Relaxed surfaces of Fe5Ni4 (I4/mmm)

Miller indices refer to the conventional cell with roughly a = 2.5 Å, c = 32.3 Å. A slab's termination, or an adsorbate's site, needn't be the most stable one. Unless it was free, the lattice is the bulk crystal's, which may come from another functional.

A (109) slab (30 Fe and 24 Ni atoms, net moment 104 μB), relaxed in r2SCAN:
54
Lattice="2.5079 0 0 -1.2539 19.6546 0 0 0 24.4913" pbc="T T F"
Fe 0 1.669 7.046
Fe 0 5.991 7.083
Fe 1.254 8.272 7.118
Fe 1.254 12.617 7.097
Fe 1.254 16.96 7.08
Ni 0 19.119 7.146
Ni 1.254 3.82 7.171
Ni 0 10.429 7.196
Ni 0 14.769 7.178
Ni 1.254 2.158 9.096
Ni 0 13.147 9.142
Ni 0 17.489 9.125
Fe 0 0.007 9.156
Fe 0 4.34 9.176
Fe 1.254 6.638 9.206
Ni 0 8.797 9.16
Fe 1.254 10.984 9.206
Fe 1.254 15.327 9.187
Ni 1.254 0.726 11.174
Fe 0 2.894 11.179
Ni 0 7.356 11.229
Fe 1.254 9.523 11.243
Ni 0 11.706 11.226
Fe 1.254 13.867 11.228
Ni 0 16.049 11.209
Fe 1.254 18.211 11.219
Fe 1.254 5.193 11.306
Fe 0 1.501 13.185
Fe 1.254 16.826 13.248
Fe 1.254 3.801 13.312
Ni 0 5.969 13.318
Fe 1.254 8.138 13.272
Ni 0 10.3 13.282
Fe 1.254 12.482 13.263
Ni 0 14.643 13.266
Ni 0 18.993 13.262
Fe 0 0.056 15.285
Fe 1.254 2.355 15.315
Fe 1.254 6.688 15.335
Fe 1.254 11.022 15.304
Ni 0 13.203 15.349
Fe 1.254 15.366 15.285
Ni 0 17.552 15.332
Ni 0 4.537 15.395
Ni 0 8.861 15.367
Ni 0 2.875 17.32
Ni 0 7.23 17.345
Ni 0 11.581 17.314
Ni 0 15.92 17.296
Fe 1.254 0.703 17.409
Fe 1.254 5.026 17.445
Fe 1.254 9.389 17.411
Fe 1.254 13.733 17.394
Fe 1.254 18.077 17.373

A (110) slab (30 Fe and 24 Ni atoms, net moment 105.1 μB), relaxed in r2SCAN:
54
Lattice="3.5467 0 0 -1.7733 16.0917 0 0 0 23.0067" pbc="T T F"
Fe 0 0 7.035
Fe 0 3.527 6.977
Fe 1.773 12.564 6.977
Ni 1.773 1.779 7.135
Ni 1.773 5.254 7.143
Fe 0 6.958 7.11
Fe 1.773 9.133 7.11
Ni 0 10.838 7.143
Ni 0 14.312 7.135
Fe 1.773 0 8.822
Ni 0 1.778 8.829
Ni 0 5.266 8.846
Fe 1.773 7.083 8.816
Fe 0 9.009 8.816
Ni 1.773 10.826 8.846
Ni 1.773 14.314 8.829
Fe 1.773 3.523 8.869
Fe 0 12.568 8.869
Fe 0 0 10.601
Ni 1.773 1.751 10.617
Fe 0 3.532 10.64
Ni 1.773 5.324 10.616
Fe 0 7.08 10.599
Fe 1.773 9.012 10.599
Ni 0 10.768 10.616
Fe 1.773 12.56 10.64
Ni 0 14.341 10.617
Fe 1.773 0 12.406
Ni 0 1.751 12.39
Fe 1.773 3.532 12.367
Ni 0 5.324 12.391
Fe 1.773 7.08 12.408
Fe 0 9.012 12.408
Ni 1.773 10.768 12.391
Fe 0 12.56 12.367
Ni 1.773 14.341 12.39
Fe 0 3.523 14.138
Fe 1.773 12.568 14.138
Fe 0 0 14.185
Ni 1.773 1.778 14.178
Ni 1.773 5.266 14.16
Fe 0 7.083 14.191
Fe 1.773 9.009 14.191
Ni 0 10.826 14.16
Ni 0 14.314 14.178
Ni 0 1.779 15.872
Ni 0 5.254 15.864
Fe 1.773 6.958 15.896
Fe 0 9.133 15.896
Ni 1.773 10.838 15.864
Ni 1.773 14.312 15.872
Fe 1.773 0 15.972
Fe 1.773 3.527 16.029
Fe 0 12.564 16.029

A (1 0 11) slab (30 Fe and 24 Ni atoms, net moment 104.4 μB), relaxed in r2SCAN with the first 20 atoms held:
54
Lattice="2.5079 0 0 -1.2539 21.1943 0 0 0 25.3684" pbc="T T F"
Fe 1.254 2.763 10.682
Ni 0 4.919 10.878
Fe 1.254 7.079 11.079
Ni 0 9.243 11.281
Fe 1.254 11.402 11.48
Ni 0 13.56 11.679
Fe 1.254 15.724 11.882
Ni 0 17.884 12.082
Fe 1.254 20.04 12.278
Fe 1.254 1.131 12.586
Ni 0 3.287 12.782
Fe 1.254 5.447 12.983
Ni 0 7.611 13.185
Fe 1.254 9.769 13.384
Ni 0 11.928 13.583
Fe 1.254 14.091 13.786
Ni 0 16.252 13.986
Fe 1.254 18.408 14.182
Fe 0 20.693 14.49
Ni 0 1.655 14.686
Ni 0 8.537 7.176
Fe 1.254 10.643 7.276
Ni 0 12.757 7.552
Fe 1.254 14.925 7.635
Ni 0 17.045 7.936
Fe 1.254 19.226 8.046
Ni 1.254 0.146 8.361
Fe 0 2.299 8.459
Fe 1.254 4.477 8.784
Ni 0 6.6 8.972
Fe 1.254 8.773 9.18
Ni 0 10.929 9.368
Fe 1.254 13.083 9.597
Ni 0 15.22 9.732
Fe 1.254 17.376 9.995
Ni 0 19.515 10.14
Fe 0 0.484 10.4
Fe 1.254 3.819 14.86
Ni 0 5.982 15.126
Fe 1.254 8.13 15.261
Ni 0 10.291 15.536
Fe 1.254 12.443 15.652
Ni 0 14.611 15.958
Fe 1.254 16.733 16.032
Fe 0 18.984 16.453
Ni 1.254 21.129 16.537
Fe 1.254 2.034 16.783
Ni 0 4.193 16.927
Fe 1.254 6.294 17.219
Ni 0 8.442 17.318
Fe 1.254 10.529 17.634
Ni 0 12.66 17.702
Fe 1.254 14.741 18.046
Fe 0 16.942 18.1

A (107) slab (25 Fe and 20 Ni atoms, net moment 86.9 μB), relaxed in r2SCAN:
45
Lattice="2.5079 0 0 -1.2539 18.33 0 0 0 24.9744" pbc="T T F"
Fe 0 6.25 7.208
Ni 1.254 4.103 7.398
Fe 0 1.998 7.578
Ni 0 18.196 7.914
Fe 1.254 16.068 8.088
Ni 0 13.911 8.391
Fe 1.254 11.765 8.551
Ni 0 9.587 8.803
Fe 1.254 7.451 8.999
Fe 0 5.057 9.286
Ni 1.254 2.845 9.53
Fe 0 0.699 9.855
Ni 0 16.86 10.053
Fe 1.254 14.719 10.336
Ni 0 12.556 10.514
Fe 1.254 10.398 10.756
Ni 0 8.237 10.97
Fe 1.254 6.122 11.267
Fe 0 3.823 11.468
Ni 1.254 1.681 11.778
Fe 1.254 17.846 12.033
Ni 0 15.689 12.27
Fe 1.254 13.526 12.487
Ni 0 11.364 12.705
Fe 1.254 9.207 12.941
Ni 0 7.041 13.197
Fe 1.254 4.9 13.506
Fe 0 2.601 13.708
Ni 1.254 0.486 14.004
Fe 1.254 16.655 14.219
Ni 0 14.496 14.461
Fe 1.254 12.334 14.639
Ni 0 10.192 14.922
Fe 1.254 8.023 15.12
Ni 0 5.878 15.445
Fe 1.254 3.666 15.689
Fe 0 1.271 15.975
Ni 0 17.466 16.171
Fe 1.254 15.287 16.424
Ni 0 13.142 16.584
Fe 1.254 10.985 16.887
Ni 0 8.857 17.061
Fe 1.254 6.725 17.397
Ni 0 4.62 17.576
Fe 1.254 2.473 17.767

A (1 0 11) slab (30 Fe and 24 Ni atoms, net moment 104.3 μB), relaxed in r2SCAN with the first 20 atoms held:
54
Lattice="2.5079 0 0 -1.2539 21.1943 0 0 0 25.3642" pbc="T T F"
Ni 1.254 16.321 10.678
Fe 0 18.481 10.878
Ni 1.254 20.644 11.081
Fe 1.254 1.609 11.28
Ni 0 3.768 11.479
Fe 1.254 5.931 11.681
Ni 0 8.091 11.882
Fe 1.254 10.247 12.078
Fe 0 12.533 12.386
Ni 1.254 14.688 12.582
Fe 0 16.849 12.782
Ni 1.254 19.012 12.985
Fe 0 21.171 13.184
Ni 0 2.135 13.383
Fe 1.254 4.299 13.585
Ni 0 6.459 13.786
Fe 1.254 8.615 13.982
Fe 0 10.901 14.29
Ni 1.254 13.056 14.486
Fe 0 15.217 14.686
Fe 1.254 0.849 7.157
Ni 0 2.956 7.365
Fe 1.254 5.108 7.443
Ni 0 7.226 7.733
Fe 1.254 9.406 7.848
Ni 0 11.517 8.16
Fe 1.254 13.665 8.268
Fe 0 15.843 8.593
Ni 1.254 17.969 8.809
Fe 0 20.121 8.925
Ni 0 1.075 9.182
Fe 1.254 3.26 9.406
Ni 0 5.41 9.537
Fe 1.254 7.566 9.793
Ni 0 9.704 9.94
Fe 1.254 11.866 10.204
Fe 0 14.146 10.49
Ni 1.254 17.384 14.928
Fe 0 19.531 15.066
Ni 0 0.494 15.328
Fe 1.254 2.636 15.462
Ni 0 4.797 15.729
Fe 1.254 6.913 15.874
Fe 0 9.19 16.181
Ni 1.254 11.345 16.38
Fe 0 13.452 16.583
Ni 1.254 15.616 16.747
Fe 0 17.722 17.019
Ni 1.254 19.878 17.124
Fe 1.254 0.786 17.425
Ni 0 2.941 17.517
Fe 1.254 5.04 17.818
Fe 0 7.215 18.071
Ni 1.254 9.289 18.175

A (1 0 11) slab (30 Fe and 24 Ni atoms, net moment 104.5 μB), relaxed in r2SCAN:
54
Lattice="2.5079 0 0 -1.2539 21.1943 0 0 0 25.2567" pbc="T T F"
Fe 0 19.367 7.141
Ni 0 0.288 7.364
Fe 1.254 2.437 7.434
Ni 0 4.548 7.746
Fe 1.254 6.724 7.892
Ni 0 8.846 8.199
Fe 1.254 11.012 8.295
Ni 0 13.123 8.536
Fe 1.254 15.261 8.503
Fe 0 17.422 8.847
Ni 1.254 19.594 9.166
Fe 1.254 0.572 9.408
Ni 0 2.725 9.531
Fe 1.254 4.891 9.803
Ni 0 7.051 9.985
Fe 1.254 9.211 10.27
Ni 0 11.364 10.39
Fe 1.254 13.54 10.554
Fe 0 15.804 10.746
Ni 1.254 17.939 11.004
Fe 0 20.093 11.288
Ni 0 1.075 11.477
Fe 1.254 3.223 11.679
Ni 0 5.4 11.883
Fe 1.254 7.568 12.136
Ni 0 9.75 12.371
Fe 1.254 11.877 12.509
Fe 0 14.167 12.748
Ni 1.254 16.294 12.886
Fe 0 18.476 13.121
Ni 1.254 20.644 13.373
Fe 1.254 1.627 13.577
Ni 0 3.775 13.78
Fe 1.254 5.951 13.969
Ni 0 8.105 14.253
Fe 1.254 10.24 14.51
Fe 0 12.504 14.703
Ni 1.254 14.68 14.866
Fe 0 16.833 14.987
Ni 1.254 18.993 15.272
Fe 0 21.153 15.453
Ni 0 2.125 15.726
Fe 1.254 4.277 15.849
Ni 0 6.45 16.091
Fe 1.254 8.622 16.409
Ni 1.254 12.921 16.721
Fe 0 10.783 16.754
Fe 0 15.032 16.962
Ni 1.254 17.198 17.058
Fe 0 19.32 17.364
Ni 0 0.302 17.511
Fe 1.254 2.412 17.823
Ni 0 4.562 17.893
Fe 1.254 6.677 18.116

A (1 0 13) slab (30 Fe and 24 Ni atoms, net moment 104 μB), relaxed in r2SCAN:
54
Lattice="2.5079 0 0 -1.2539 22.9057 0 0 0 24.4681" pbc="T T F"
Fe 0 20.395 7.194
Ni 0 9.987 7.385
Fe 1.254 12.045 7.631
Ni 1.254 22.465 7.599
Fe 1.254 1.672 7.829
Fe 0 14.163 8.065
Ni 0 3.729 8.277
Ni 1.254 16.237 8.451
Fe 1.254 5.854 8.555
Fe 0 18.367 8.734
Ni 0 7.921 8.954
Ni 1.254 20.476 9.242
Fe 1.254 10.038 9.404
Fe 0 22.604 9.67
Ni 0 1.817 9.946
Fe 0 12.278 9.877
Ni 1.254 14.401 10.175
Fe 1.254 3.944 10.371
Fe 0 16.56 10.541
Ni 0 6.082 10.659
Ni 1.254 18.68 10.918
Fe 1.254 8.217 11.1
Fe 0 20.814 11.407
Fe 0 10.47 11.659
Ni 0 0.061 11.783
Ni 1.254 12.618 11.978
Fe 1.254 2.195 12.126
Fe 0 14.764 12.342
Ni 0 4.341 12.49
Ni 1.254 16.898 12.685
Fe 1.254 6.489 12.809
Fe 0 19.051 13.062
Fe 0 8.742 13.368
Ni 1.254 21.184 13.55
Ni 1.254 10.877 13.809
Fe 1.254 0.399 13.928
Fe 0 13.015 14.097
Ni 0 2.558 14.293
Ni 1.254 15.142 14.522
Fe 1.254 4.681 14.591
Fe 0 17.261 14.798
Fe 0 6.921 15.065
Ni 1.254 19.389 15.226
Ni 1.254 9.038 15.515
Fe 0 21.498 15.734
Fe 0 11.105 15.913
Ni 0 0.722 16.018
Ni 1.254 13.23 16.191
Fe 1.254 2.796 16.403
Fe 0 15.287 16.639
Fe 0 4.914 16.838
Ni 1.254 17.4 16.869
Ni 1.254 6.972 17.083
Fe 0 19.469 17.274

A (001) slab (5 Fe and 4 Ni atoms, net moment 17.2 μB), relaxed in r2SCAN with the first 3 atoms held:
9
Lattice="2.5079 0 0 0 2.5079 0 0 0 28.461" pbc="T T F"
Ni 1.254 1.254 12.381
Fe 0 0 14.156
Ni 1.254 1.254 15.926
Fe 0 0 7.089
Ni 1.254 1.254 8.835
Fe 0 0 10.611
Fe 0 0 17.688
Fe 1.254 1.254 19.634
Ni 0 0 21.316

A (1 0 21) slab (40 Fe and 32 Ni atoms, net moment 138.9 μB), relaxed in r2SCAN:
72
Lattice="2.5079 0 0 -1.2539 30.8602 0 0 0 24.292" pbc="T T F"
Ni 0 24.417 7.236
Fe 0 3.825 7.339
Fe 1.254 14.06 7.287
Fe 1.254 20.252 7.644
Ni 0 30.424 7.586
Ni 0 9.857 7.722
Ni 0 16.016 8.047
Fe 1.254 26.393 8.021
Fe 1.254 5.825 8.15
Ni 0 22.218 8.32
Fe 0 1.539 8.388
Fe 1.254 11.85 8.444
Fe 1.254 18.01 8.791
Ni 0 28.337 8.808
Ni 0 7.767 8.949
Ni 0 13.852 9.335
Fe 1.254 24.184 9.285
Fe 1.254 3.562 9.481
Ni 0 19.991 9.665
Fe 1.254 30.321 9.672
Fe 1.254 9.779 9.804
Ni 0 26.185 10.141
Fe 1.254 15.896 10.161
Ni 0 5.588 10.261
Fe 1.254 22.017 10.495
Ni 0 11.751 10.644
Fe 1.254 1.467 10.73
Ni 0 17.893 11.002
Fe 1.254 28.164 10.976
Fe 1.254 7.589 11.106
Ni 0 24.016 11.403
Fe 1.254 13.748 11.502
Ni 0 3.459 11.614
Fe 1.254 19.901 11.844
Ni 0 9.589 11.957
Fe 0 30.214 11.99
Ni 0 15.753 12.335
Fe 1.254 25.988 12.302
Fe 1.254 5.44 12.448
Ni 0 21.883 12.678
Fe 1.254 11.593 12.79
Ni 0 1.325 12.889
Fe 1.254 17.753 13.186
Ni 0 7.448 13.29
Fe 0 28.038 13.316
Ni 0 13.591 13.648
Fe 1.254 23.875 13.562
Fe 1.254 3.324 13.797
Ni 0 19.753 14.031
Fe 1.254 9.446 14.131
Ni 1.254 30.017 14.151
Fe 1.254 15.562 14.488
Ni 0 5.351 14.627
Fe 0 25.881 14.62
Fe 1.254 21.78 14.812
Fe 1.254 1.158 15.007
Ni 0 11.49 14.957
Ni 0 17.574 15.343
Fe 1.254 7.332 15.501
Ni 1.254 27.865 15.484
Fe 1.254 13.491 15.848
Fe 0 23.802 15.904
Ni 0 3.123 15.972
Fe 1.254 19.516 16.142
Ni 0 9.326 16.245
Fe 0 29.809 16.272
Fe 1.254 5.089 16.648
Ni 0 15.485 16.57
Ni 1.254 25.777 16.706
Fe 1.254 11.281 17.005
Fe 0 21.517 16.953
Ni 0 0.924 17.056

A (105) slab (25 Fe and 20 Ni atoms, net moment 87.1 μB), relaxed in r2SCAN:
45
Lattice="2.5079 0 0 -1.2539 17.27 0 0 0 25.5882" pbc="T T F"
Fe 0 3.3 7.174
Ni 0 10.896 7.467
Ni 1.254 1.191 7.595
Fe 1.254 8.838 8.006
Fe 1.254 16.391 8.061
Fe 0 6.641 8.344
Ni 0 14.31 8.645
Ni 1.254 4.572 8.816
Fe 1.254 12.223 9.087
Fe 0 2.39 9.367
Ni 0 10.109 9.757
Ni 1.254 0.23 9.879
Fe 1.254 7.962 10.291
Fe 1.254 15.406 10.457
Fe 0 5.698 10.689
Ni 0 13.295 10.965
Ni 1.254 3.589 11.168
Fe 1.254 11.238 11.564
Fe 0 1.473 11.666
Ni 0 9.155 12.098
Ni 0 16.636 12.242
Fe 1.254 7.035 12.594
Fe 1.254 14.539 12.794
Fe 0 4.773 12.994
Ni 0 12.441 13.346
Ni 1.254 2.652 13.49
Fe 1.254 10.335 13.922
Fe 0 0.569 14.024
Ni 0 8.219 14.42
Ni 0 15.783 14.623
Fe 1.254 6.109 14.899
Fe 1.254 13.671 15.131
Fe 0 3.845 15.298
Ni 0 11.578 15.709
Ni 1.254 1.698 15.831
Fe 1.254 9.417 16.221
Fe 1.254 16.855 16.501
Ni 0 7.235 16.772
Ni 0 14.767 16.943
Fe 1.254 5.166 17.244
Fe 1.254 12.686 17.527
Fe 0 2.969 17.582
Ni 0 10.616 17.994
Ni 1.254 0.911 18.121
Fe 1.254 8.507 18.414

A (101) slab (25 Fe and 20 Ni atoms, net moment 87.1 μB), relaxed in r2SCAN:
45
Lattice="2.5079 0 0 -1.2539 16.1405 0 0 0 26.3667" pbc="T T F"
Ni 1.254 1.682 7.158
Ni 1.254 5.158 7.42
Fe 1.254 8.795 7.767
Fe 1.254 12.424 8.018
Fe 1.254 15.977 8.186
Fe 0 3.336 8.429
Fe 0 6.802 8.693
Ni 0 10.539 8.949
Ni 0 14.132 9.232
Ni 1.254 1.492 9.587
Ni 1.254 4.985 9.858
Fe 1.254 8.669 10.134
Fe 1.254 12.229 10.377
Fe 1.254 15.758 10.698
Fe 0 3.144 10.995
Fe 0 6.656 11.24
Ni 0 10.359 11.49
Ni 0 13.891 11.774
Ni 1.254 1.281 12.086
Ni 1.254 4.813 12.363
Fe 1.254 8.5 12.617
Fe 1.254 12.022 12.88
Fe 1.254 15.556 13.183
Fe 0 2.95 13.486
Fe 0 6.472 13.75
Ni 0 10.159 14.003
Ni 0 13.691 14.28
Ni 1.254 1.081 14.593
Ni 1.254 4.612 14.877
Fe 1.254 8.315 15.126
Fe 1.254 11.827 15.372
Fe 1.254 15.354 15.669
Fe 0 2.742 15.989
Fe 0 6.302 16.233
Ni 0 9.986 16.508
Ni 0 13.48 16.78
Ni 1.254 0.839 17.135
Ni 1.254 4.433 17.417
Fe 1.254 8.169 17.674
Fe 1.254 11.635 17.938
Fe 1.254 15.135 18.18
Fe 0 2.547 18.348
Fe 0 6.176 18.6
Ni 0 9.814 18.947
Ni 0 13.29 19.209

A (103) slab (25 Fe and 20 Ni atoms, net moment 86.9 μB), relaxed in r2SCAN with the first 15 atoms held:
45
Lattice="2.5079 0 0 -1.2539 16.5256 0 0 0 25.5551" pbc="T T F"
Fe 0 5.179 11.135
Ni 0 16.25 11.147
Fe 1.254 10.792 11.159
Ni 1.254 3.176 11.954
Ni 0 8.783 11.977
Fe 1.254 14.242 11.966
Fe 0 1.166 12.772
Fe 1.254 6.779 12.796
Ni 0 12.234 12.784
Fe 0 4.609 13.577
Fe 1.254 10.221 13.601
Ni 0 15.679 13.589
Ni 1.254 2.605 14.396
Ni 0 8.212 14.419
Fe 1.254 13.671 14.408
Ni 1.254 4.316 7.143
Ni 0 9.893 7.176
Fe 1.254 15.386 7.212
Fe 0 2.334 7.898
Fe 1.254 7.9 7.932
Ni 0 13.372 7.916
Fe 0 5.778 8.631
Fe 1.254 11.383 8.643
Ni 1.254 0.349 8.667
Ni 1.254 3.778 9.508
Ni 0 9.368 9.533
Fe 1.254 14.818 9.514
Fe 0 1.747 10.34
Ni 0 12.78 10.327
Fe 1.254 7.341 10.361
Fe 0 0.59 15.202
Fe 1.254 6.207 15.235
Ni 0 11.693 15.241
Fe 0 4.031 15.994
Fe 1.254 9.665 16.045
Ni 0 15.081 16.034
Ni 1.254 1.988 16.875
Ni 0 7.623 16.89
Fe 1.254 13.077 16.926
Fe 0 0.005 17.64
Fe 1.254 5.676 17.674
Ni 0 11.1 17.662
Fe 0 3.547 18.296
Fe 1.254 9.087 18.354
Ni 0 14.549 18.4

A (1 0 15) slab (35 Fe and 28 Ni atoms, net moment 121.2 μB), relaxed in r2SCAN with the first 21 atoms held:
63
Lattice="2.5079 0 0 -1.2539 24.7532 0 0 0 25.1033" pbc="T T F"
Ni 0 3.988 10.898
Fe 1.254 12.204 10.856
Fe 0 20.524 10.937
Fe 1.254 6.094 11.431
Fe 0 14.415 11.512
Ni 1.254 22.631 11.471
Ni 0 8.198 11.961
Ni 1.254 16.515 12.037
Fe 0 24.733 11.999
Ni 0 2.083 12.528
Fe 1.254 10.298 12.486
Fe 0 18.619 12.568
Fe 1.254 4.189 13.061
Fe 0 12.51 13.142
Ni 1.254 20.725 13.101
Ni 0 6.293 13.591
Fe 0 22.828 13.63
Ni 1.254 14.609 13.668
Fe 1.254 8.392 14.117
Ni 0 0.177 14.158
Fe 0 16.713 14.198
Fe 1.254 5.902 7.23
Ni 0 14.222 7.234
Ni 1.254 22.344 7.286
Fe 1.254 16.264 7.624
Fe 0 24.41 7.723
Ni 0 7.943 7.75
Ni 0 1.71 8.229
Fe 1.254 10.032 8.166
Fe 0 18.33 8.245
Fe 1.254 3.799 8.676
Ni 0 12.063 8.706
Ni 1.254 20.354 8.768
Fe 1.254 14.152 9.246
Ni 0 5.865 9.27
Fe 0 22.449 9.343
Fe 1.254 7.981 9.835
Ni 1.254 24.559 9.847
Fe 0 16.347 9.895
Fe 1.254 1.924 10.342
Ni 0 10.104 10.29
Ni 1.254 18.427 10.386
Fe 1.254 2.254 14.713
Fe 0 10.578 14.785
Ni 1.254 18.823 14.76
Ni 0 4.385 15.238
Fe 0 20.943 15.226
Ni 1.254 12.688 15.292
Fe 1.254 6.502 15.72
Fe 0 14.792 15.794
Ni 1.254 23.055 15.786
Fe 1.254 0.367 16.37
Fe 0 8.675 16.443
Ni 1.254 16.891 16.379
Ni 0 2.448 16.829
Ni 1.254 10.765 16.89
Fe 0 18.914 16.894
Ni 1.254 20.995 17.309
Fe 1.254 4.484 17.363
Fe 0 12.81 17.412
Ni 1.254 14.885 17.846
Fe 0 23.031 17.831
Fe 0 6.589 17.875

A (1 1 16) slab (40 Fe and 32 Ni atoms, net moment 140.3 μB), relaxed in r2SCAN:
72
Lattice="3.5467 0 0 1.7733 21.4524 0 0 0 24.7317" pbc="T T F"
Fe 3.547 5.425 7.294
Fe 3.547 0.417 7.423
Ni 3.547 2.893 7.433
Ni 1.773 19.335 7.648
Fe 1.773 16.847 7.763
Ni 1.773 14.336 8.002
Fe 1.773 11.85 8.09
Ni 1.773 9.331 8.289
Fe 1.773 4.17 8.449
Fe 1.773 6.848 8.372
Ni 1.773 1.604 8.493
Fe 3.547 20.566 8.685
Ni 3.547 18.056 8.794
Fe 3.547 15.57 9.038
Ni 3.547 13.057 9.137
Fe 3.547 10.562 9.344
Ni 3.547 8.05 9.429
Fe 3.547 5.555 9.733
Ni 3.547 0.437 9.835
Fe 3.547 2.938 9.805
Fe 1.773 19.396 10.053
Ni 1.773 16.899 10.184
Fe 1.773 14.401 10.399
Ni 1.773 11.897 10.503
Fe 1.773 9.39 10.694
Ni 1.773 6.889 10.833
Fe 1.773 1.768 11.052
Fe 1.773 4.378 11.076
Ni 3.547 20.738 11.189
Fe 3.547 18.238 11.363
Ni 3.547 15.748 11.549
Fe 3.547 13.236 11.697
Ni 3.547 10.742 11.853
Fe 3.547 8.231 12.007
Ni 3.547 5.741 12.2
Fe 3.547 0.633 12.348
Fe 3.547 3.228 12.384
Ni 1.773 19.573 12.532
Fe 1.773 17.083 12.725
Ni 1.773 14.572 12.879
Fe 1.773 12.078 13.034
Ni 1.773 9.565 13.182
Fe 1.773 7.076 13.368
Ni 1.773 4.576 13.542
Fe 1.773 2.093 13.68
Fe 3.547 20.936 13.656
Ni 3.547 18.425 13.899
Fe 3.547 15.924 14.038
Ni 3.547 13.417 14.228
Fe 3.547 10.913 14.333
Ni 3.547 8.415 14.547
Fe 3.547 5.918 14.679
Fe 3.547 0.923 14.926
Ni 3.547 3.425 14.897
Fe 1.773 19.759 14.999
Ni 1.773 17.264 15.303
Fe 1.773 14.752 15.387
Ni 1.773 12.257 15.595
Fe 1.773 9.744 15.694
Ni 1.773 7.258 15.938
Fe 1.773 4.748 16.046
Ni 1.773 2.257 16.239
Fe 3.547 21.144 16.282
Ni 3.547 15.983 16.443
Fe 3.547 18.466 16.359
Fe 3.547 13.464 16.642
Ni 3.547 10.978 16.729
Fe 3.547 8.467 16.969
Ni 3.547 5.979 17.083
Ni 3.547 0.968 17.299
Fe 3.547 3.445 17.309
Fe 1.773 19.889 17.438
